Relaxed structures: Pm-3m LaSn3(110) on P63/mcm Zr5Ge3(10-10)

3 cells of LaSn3(110) on 2 of Zr5Ge3(10-10), with [1-11] along [1-210]; the film is strained by −2.6% and −4.5% in the plane and +4.3% along its normal. The learned potential PET-MAD placed the film on the substrate, for up to three pairs of terminations. DFT then relaxed up to 6 Å on each side of the interface, with the rest of the substrate held and the rest of the film rigid, and the same atoms of each slab alone.

The interface (24 Ge, 12 La, 36 Sn and 40 Zr atoms), relaxed in r2SCAN+rVV10:
112
Lattice="0 8.0616 0 -11.1887 0 0 0 0 40.32" pbc="T T F"
Zr -9.795 2.218 7.109
Zr -4.2 2.218 7.109
Ge -6.994 3.056 7.076
Ge -1.399 3.056 7.076
Ge -9.788 5.006 7.076
Ge -4.194 5.006 7.076
Zr -6.996 5.842 7.11
Zr -1.402 5.842 7.11
Zr -6.993 0.999 8.798
Zr -1.399 0.999 8.798
Zr -9.791 7.061 8.799
Zr -4.196 7.061 8.799
Zr -8.392 4.029 9.404
Zr -5.595 4.031 9.403
Zr -2.797 4.029 9.404
Zr 0 4.031 9.403
Ge -9.79 1.563 9.737
Ge -4.195 1.563 9.737
Ge -6.992 6.497 9.737
Ge -1.397 6.497 9.737
Ge -6.991 2.457 11.314
Ge -1.397 2.457 11.314
Ge -9.788 5.602 11.316
Ge -4.194 5.602 11.316
Zr -8.392 0 11.697
Zr -5.594 0 11.697
Zr -2.797 0 11.697
Zr 0 0 11.697
Zr -9.79 3.007 12.252
Zr -4.196 3.007 12.252
Zr -6.993 5.054 12.252
Zr -1.399 5.054 12.252
Ge -9.79 0.904 14.024
Ge -4.196 0.904 14.024
Zr -6.993 1.984 14.024
Zr -1.399 1.984 14.024
Zr -9.79 6.078 14.024
Zr -4.196 6.078 14.024
Ge -6.993 7.157 14.024
Ge -1.399 7.157 14.024
Zr -9.784 3.032 15.746
Zr -7.003 5.028 15.745
Zr -4.191 3.025 15.776
Zr -1.406 5.036 15.776
Zr -8.393 -0.001 16.335
Zr -5.589 0.015 16.308
Zr -0.008 8.046 16.308
Zr -2.799 -0.001 16.406
Ge -6.975 2.488 16.741
Ge -9.812 5.573 16.741
Ge -1.363 2.457 16.752
Ge -4.234 5.604 16.752
Ge -9.877 1.572 18.108
Ge -6.91 6.488 18.107
Ge -4.278 1.552 18.276
Ge -1.321 6.508 18.276
Zr -2.8 4.03 18.584
Zr -8.395 4.03 18.735
Zr -5.591 4.029 18.887
Zr -0.009 4.031 18.888
Zr -7.104 1.044 19.159
Zr -9.685 7.015 19.159
Zr -1.443 1.047 19.287
Zr -4.157 7.013 19.287
Sn -9.708 1.991 20.741
Sn -7.084 6.067 20.74
Sn -3.673 2.753 21.105
Sn -1.931 5.301 21.11
Sn -5.585 0.382 21.592
Sn -6.871 3.061 21.559
Sn -9.921 4.995 21.56
Sn -0.02 7.673 21.59
Sn -2.802 8.058 22.06
La -0.901 2.684 22.989
La -4.707 5.368 22.989
La -8.397 8.059 23.06
Sn -5.592 0 24.706
Sn -9.333 2.668 24.711
Sn -3.722 2.699 24.661
Sn -7.464 5.383 24.708
Sn -1.885 5.353 24.66
Sn -0.015 8.051 24.703
La -6.532 2.683 26.379
Sn -0.938 2.683 26.379
La -10.262 5.371 26.379
Sn -4.667 5.371 26.379
Sn -8.397 8.058 26.379
La -2.802 8.058 26.379
Sn -9.329 2.683 28.143
Sn -3.735 2.683 28.143
Sn -7.464 5.371 28.143
Sn -1.87 5.371 28.143
Sn -5.6 8.058 28.143
Sn -0.005 8.058 28.143
Sn -6.532 2.679 29.78
La -0.941 2.683 29.784
Sn -10.261 5.367 29.78
La -4.67 5.37 29.784
La -8.4 8.057 29.784
Sn -2.802 8.054 29.78
Sn -11.097 0.12 31.726
Sn -9.437 2.55 31.736
Sn -3.638 2.807 31.726
Sn -1.977 5.238 31.736
Sn -7.367 5.494 31.726
Sn -5.707 7.925 31.736
La -6.537 2.683 33.024
La -10.267 5.37 33.024
La -2.808 8.057 33.024
Sn -0.937 2.679 33.387
Sn -4.667 5.366 33.387
Sn -8.396 8.053 33.387

The strained slab of Pm-3m LaSn3(110) alone (12 La and 36 Sn atoms), relaxed in r2SCAN+rVV10:
48
Lattice="0 8.0616 0 -11.1887 0 0 0 0 25.6" pbc="T T F"
Sn -5.504 0.146 6.768
Sn -3.856 2.534 6.772
Sn -9.233 2.833 6.768
Sn -7.586 5.222 6.772
Sn -1.774 5.52 6.768
Sn -0.127 7.909 6.772
Sn -6.545 2.684 8.242
Sn -10.274 5.371 8.242
Sn -2.815 8.058 8.242
La -0.95 2.683 8.519
La -4.679 5.371 8.519
La -8.409 8.058 8.519
Sn -0.011 0.021 10.139
Sn -9.348 2.659 10.137
Sn -3.741 2.708 10.139
Sn -1.889 5.346 10.137
Sn -7.47 5.395 10.139
Sn -5.618 8.033 10.137
La -6.543 2.683 11.832
Sn -0.949 2.683 11.832
La -10.273 5.37 11.832
Sn -4.678 5.37 11.832
Sn -8.408 8.057 11.832
La -2.814 8.057 11.832
Sn -9.341 2.683 13.596
Sn -3.746 2.683 13.596
Sn -7.476 5.37 13.596
Sn -1.881 5.37 13.596
Sn -5.611 8.057 13.596
Sn -0.017 8.057 13.596
Sn -6.543 2.679 15.234
La -0.952 2.682 15.238
Sn -10.272 5.366 15.234
La -4.681 5.369 15.238
La -8.411 8.056 15.238
Sn -2.813 8.053 15.234
Sn -11.108 0.119 17.179
Sn -9.448 2.55 17.189
Sn -3.649 2.806 17.179
Sn -1.989 5.237 17.189
Sn -7.379 5.494 17.179
Sn -5.718 7.924 17.189
La -6.549 2.682 18.478
La -10.278 5.369 18.478
La -2.819 8.057 18.478
Sn -0.949 2.678 18.841
Sn -4.678 5.365 18.841
Sn -8.408 8.052 18.841

The interface (24 Ge, 12 La, 36 Sn and 40 Zr atoms), relaxed in r2SCAN+rVV10:
112
Lattice="0 8.0616 0 -11.1887 0 0 0 0 40.32" pbc="T T F"
Zr -9.795 2.218 6.639
Zr -4.2 2.218 6.639
Ge -6.994 3.056 6.607
Ge -1.399 3.056 6.607
Ge -9.788 5.006 6.606
Ge -4.194 5.006 6.606
Zr -6.996 5.842 6.641
Zr -1.402 5.842 6.641
Zr -6.993 0.999 8.329
Zr -1.399 0.999 8.329
Zr -9.791 7.061 8.33
Zr -4.196 7.061 8.33
Zr -8.392 4.029 8.934
Zr -5.595 4.031 8.934
Zr -2.797 4.029 8.934
Zr 0 4.031 8.934
Ge -9.79 1.563 9.268
Ge -4.195 1.563 9.268
Ge -6.992 6.497 9.268
Ge -1.397 6.497 9.268
Ge -6.991 2.457 10.845
Ge -1.397 2.457 10.845
Ge -9.788 5.602 10.847
Ge -4.194 5.602 10.847
Zr -8.392 0 11.228
Zr -5.594 0 11.228
Zr -2.797 0 11.228
Zr 0 0 11.228
Zr -9.79 3.007 11.782
Zr -4.196 3.007 11.782
Zr -6.993 5.054 11.782
Zr -1.399 5.054 11.782
Ge -9.79 0.904 13.555
Ge -4.196 0.904 13.555
Zr -6.993 1.984 13.555
Zr -1.399 1.984 13.555
Zr -9.79 6.078 13.555
Zr -4.196 6.078 13.555
Ge -6.993 7.157 13.555
Ge -1.399 7.157 13.555
Zr -9.777 3.061 15.27
Zr -4.183 3.05 15.256
Zr -7.005 5.004 15.262
Zr -1.405 5.021 15.297
Zr -5.585 0.017 15.824
Zr -0.008 8.04 15.844
Zr -8.394 0.015 15.864
Zr -2.799 0 15.905
Ge -6.97 2.478 16.298
Ge -1.357 2.467 16.302
Ge -9.805 5.589 16.3
Ge -4.209 5.58 16.299
Ge -9.827 1.595 17.605
Ge -6.959 6.492 17.581
Ge -4.28 1.604 17.665
Ge -1.335 6.466 17.735
Zr -2.821 3.962 18.233
Zr -8.351 4.067 18.279
Zr -11.179 4.042 18.433
Zr -5.599 4.05 18.465
Zr -4.246 7.077 18.703
Zr -7.011 1.041 18.785
Zr -1.419 0.982 18.78
Zr -9.716 7.064 18.757
Sn -9.774 1.963 20.192
Sn -6.912 6.314 20.176
Sn -3.954 1.778 20.387
Sn -2.001 5.768 20.389
Sn -6.786 2.858 21.123
Sn -9.988 5.2 21.106
Sn -0.345 7.856 21.438
La -1.071 2.905 22.063
La -4.685 5.27 22.209
La -8.408 0.031 22.335
Sn -7.762 5.015 23.293
Sn -3.905 2.452 23.583
Sn -1.826 5.581 23.762
Sn -5.603 8.027 23.945
Sn -9.52 2.584 24.006
Sn -1.026 2.872 25.424
Sn -8.38 0.084 25.537
La -6.501 2.842 25.542
La -10.239 5.499 25.526
Sn -4.622 5.468 25.457
La -2.733 0.118 25.579
Sn -11.167 0.123 27.219
Sn -5.573 0.123 27.219
Sn -9.303 2.81 27.219
Sn -3.708 2.81 27.219
Sn -7.438 5.497 27.219
Sn -1.843 5.497 27.219
La -8.357 0.142 28.905
Sn -2.782 0.117 28.904
Sn -6.512 2.804 28.904
La -0.897 2.83 28.905
Sn -10.241 5.491 28.904
La -4.627 5.517 28.905
Sn -3.787 2.671 30.518
Sn -7.517 5.358 30.518
Sn -0.058 8.046 30.518
Sn -9.513 2.503 30.883
Sn -2.054 5.19 30.883
Sn -5.783 7.878 30.883
La -2.835 0.015 32.229
La -6.565 2.702 32.229
La -10.294 5.389 32.229
Sn -1.089 2.678 32.82
Sn -4.819 5.366 32.82
Sn -8.548 8.053 32.82
Sn -9.476 2.611 33.879
Sn -2.017 5.299 33.879
Sn -5.747 7.986 33.879

The strained slab of Pm-3m LaSn3(110) alone (12 La and 36 Sn atoms), relaxed in r2SCAN+rVV10:
48
Lattice="0 8.0616 0 -11.1887 0 0 0 0 26.88" pbc="T T F"
Sn -3.859 2.509 6.774
Sn -7.589 5.196 6.773
Sn -0.13 7.884 6.773
Sn -6.649 2.581 7.672
Sn -10.379 5.268 7.671
Sn -2.919 7.955 7.672
La -0.955 2.646 8.406
La -4.685 5.333 8.406
La -8.414 8.02 8.406
Sn -3.874 2.501 9.818
Sn -7.603 5.188 9.817
Sn -0.145 7.875 9.817
Sn -9.377 2.621 10.142
Sn -1.918 5.308 10.142
Sn -5.647 7.995 10.142
Sn -8.389 0.043 11.707
Sn -0.93 2.73 11.707
Sn -4.66 5.418 11.707
La -2.762 0.075 11.757
La -6.492 2.762 11.757
La -10.221 5.449 11.757
Sn -11.168 0.05 13.444
Sn -5.574 0.05 13.444
Sn -9.303 2.737 13.444
Sn -3.709 2.737 13.444
Sn -7.438 5.424 13.444
Sn -1.844 5.424 13.444
Sn -2.782 0.044 15.129
La -8.357 0.069 15.13
Sn -6.512 2.731 15.129
La -0.898 2.757 15.13
Sn -10.242 5.418 15.129
La -4.627 5.444 15.13
Sn -3.788 2.598 16.743
Sn -7.517 5.285 16.743
Sn -0.058 7.973 16.743
Sn -9.513 2.43 17.108
Sn -2.054 5.117 17.108
Sn -5.784 7.805 17.108
La -6.565 2.629 18.454
La -10.295 5.316 18.454
La -2.836 8.003 18.454
Sn -1.089 2.606 19.045
Sn -4.819 5.293 19.045
Sn -8.549 7.98 19.045
Sn -9.477 2.538 20.104
Sn -2.018 5.226 20.104
Sn -5.747 7.913 20.104

The interface (24 Ge, 12 La, 36 Sn and 40 Zr atoms), relaxed in r2SCAN+rVV10:
112
Lattice="0 8.0616 0 -11.1887 0 0 0 0 40.32" pbc="T T F"
Ge -6.994 2.456 6.992
Ge -1.4 2.456 6.992
Ge -9.791 5.614 6.992
Ge -4.197 5.614 6.992
Zr -8.39 0.002 7.342
Zr -5.595 0.009 7.341
Zr -2.796 0.002 7.342
Zr 0 0.009 7.341
Zr -6.992 5.054 7.846
Zr -1.398 5.054 7.846
Zr -9.788 3.02 7.858
Zr -4.193 3.02 7.858
Ge -9.79 0.918 9.657
Ge -4.195 0.918 9.657
Zr -6.994 2.017 9.701
Zr -1.4 2.017 9.701
Zr -9.792 6.045 9.701
Zr -4.198 6.045 9.701
Ge -6.992 7.144 9.655
Ge -1.397 7.144 9.655
Zr -9.792 3.014 11.439
Zr -4.198 3.014 11.439
Zr -6.995 5.05 11.438
Zr -1.4 5.05 11.438
Zr -8.392 0 12.003
Zr -5.594 0 12.003
Zr -2.797 0 12.003
Zr 0 0 12.003
Ge -6.993 2.468 12.383
Ge -1.399 2.468 12.383
Ge -9.79 5.594 12.383
Ge -4.196 5.594 12.383
Ge -9.79 1.563 13.949
Ge -4.196 1.563 13.949
Ge -6.993 6.498 13.949
Ge -1.399 6.498 13.949
Zr -8.392 4.031 14.33
Zr -5.594 4.031 14.33
Zr -2.797 4.031 14.33
Zr 0 4.031 14.33
Zr -7 1.016 14.875
Zr -1.397 1.029 14.889
Zr -9.792 7.033 14.888
Zr -4.189 7.046 14.874
Zr -4.188 2.046 16.612
Ge -7.059 3.092 16.637
Ge -4.128 4.97 16.636
Zr -7.001 6.016 16.612
Zr -9.8 2.038 16.657
Ge -1.411 3.127 16.688
Ge -9.778 4.936 16.688
Zr -1.388 6.026 16.657
Zr -6.975 1.045 18.511
Zr -1.43 1.02 18.472
Zr -9.758 7.045 18.471
Zr -4.215 7.022 18.506
Zr -5.594 4.033 18.769
Zr 0 4.033 19.007
Zr -8.373 4.029 19.076
Zr -2.815 4.035 19.076
Ge -4.277 1.578 19.264
Ge -6.912 6.487 19.263
Ge -9.836 1.607 19.362
Ge -1.352 6.457 19.363
Sn -2.73 0.005 21.166
Sn -1.159 2.45 21.218
Sn -6.509 2.714 21.233
Sn -4.678 5.356 21.232
Sn -10.027 5.615 21.217
Sn -8.457 8.06 21.166
Sn -3.736 2.701 22.841
Sn -7.449 5.367 22.842
La -5.593 0.004 22.92
La -9.405 2.725 22.873
La -1.782 5.343 22.873
Sn -11.187 0.003 22.978
Sn -8.391 0.056 24.725
Sn -6.584 2.661 24.708
Sn -0.935 2.712 24.696
Sn -10.25 5.356 24.696
Sn -4.602 5.407 24.707
Sn -2.795 8.012 24.725
La -11.187 0.003 26.399
Sn -5.593 0.003 26.399
Sn -9.322 2.691 26.399
La -3.728 2.691 26.399
La -7.458 5.378 26.399
Sn -1.863 5.378 26.399
Sn -8.39 0.003 28.163
Sn -2.796 0.003 28.163
Sn -6.525 2.691 28.163
Sn -0.931 2.691 28.163
Sn -10.255 5.378 28.163
Sn -4.66 5.378 28.163
Sn -11.187 -0.001 29.801
La -5.596 0.003 29.805
La -9.325 2.69 29.805
Sn -3.727 2.687 29.801
Sn -7.457 5.374 29.801
La -1.866 5.377 29.805
Sn -8.293 0.127 31.746
Sn -0.834 2.814 31.746
Sn -4.563 5.501 31.746
Sn -6.632 2.558 31.756
Sn -10.362 5.245 31.756
Sn -2.903 7.932 31.756
La -0.004 0.003 33.045
La -3.733 2.69 33.045
La -7.463 5.377 33.045
Sn -9.322 2.686 33.408
Sn -1.863 5.373 33.408
Sn -5.592 8.06 33.408
